Relaxed crystal structures

Hf2Ni3Ga5 (Cmc21), relaxed in r2SCAN:
{"group": "Cmc2_1", "cell": {"a": 3.981, "b": 23.329, "c": 6.337}, "sites": [["Hf", "4a", 0, 0.0204, 0], ["Hf", "4a", 0, 0.3279, 0.0322], ["Ni", "4a", 0, 0.107, 0.7379], ["Ni", "4a", 0, 0.2758, 0.5429], ["Ni", "4a", 0, 0.4512, 0.7804], ["Ga", "4a", 0, 0.0994, 0.3534], ["Ga", "4a", 0, 0.2067, 0.8329], ["Ga", "4a", 0, 0.2116, 0.2462], ["Ga", "4a", 0, 0.379, 0.4998], ["Ga", "4a", 0, 0.4495, 0.1702]]}

Tm2Ni3In5 (Cmc21), relaxed in r2SCAN:
{"group": "Cmc2_1", "cell": {"a": 4.3, "b": 25.692, "c": 6.994}, "sites": [["Tm", "4a", 0, 0.0241, 0], ["Tm", "4a", 0, 0.3261, 0.0822], ["Ni", "4a", 0, 0.11, 0.7542], ["Ni", "4a", 0, 0.2719, 0.5884], ["Ni", "4a", 0, 0.4553, 0.7787], ["In", "4a", 0, 0.0956, 0.3763], ["In", "4a", 0, 0.2062, 0.8791], ["In", "4a", 0, 0.21, 0.2907], ["In", "4a", 0, 0.3756, 0.5295], ["In", "4a", 0, 0.4478, 0.1699]]}
